Relaxed structures: InP/ZnTe on InAs0.5P0.5(110)

Each layer is strained to the substrate's lattice, and an alloy is one quasirandom cell.

Bulk InP, strained in its (110) plane (InP), relaxed in r2SCAN+rVV10:
{"group": "Imm2", "cell": {"a": 4.114, "b": 4.233, "c": 5.986}, "sites": [["In", "2a", 0, 0, 0.2522], ["P", "2b", 0, 0.5, 0.4978]]}

A superlattice of the two layers (8 In, 8 P, 8 Te and 8 Zn atoms), relaxed in r2SCAN:
32
Lattice="4.2327 0 0 0 5.986 0 0 0 33.8921" pbc="T T T"
P 2.116 4.429 0.987
In 0 5.849 1.128
P 0 1.462 3.108
In 2.116 2.927 3.053
P 2.116 4.445 5.125
In 0 5.917 5.16
P 0 1.457 7.212
In 2.116 2.927 7.185
P 2.116 4.45 9.245
In 0 5.92 9.271
P 0 1.452 11.331
In 2.116 2.924 11.296
P 2.116 4.455 13.348
In 0 5.92 13.403
In 2.116 2.856 15.328
P 0 1.437 15.468
Zn 0 0.16 17.414
Te 2.116 4.567 17.593
Te 0 1.523 19.694
Zn 2.116 3.052 19.753
Zn 0 0.065 21.884
Te 2.116 4.524 21.918
Te 0 1.526 24.073
Zn 2.116 3.053 24.097
Zn 0 0.061 26.255
Te 2.116 4.52 26.277
Te 0 1.533 28.433
Zn 2.116 3.06 28.467
Zn 0 0.06 30.597
Te 2.116 4.518 30.656
Te 0 1.575 32.756
Zn 2.116 3.153 32.933
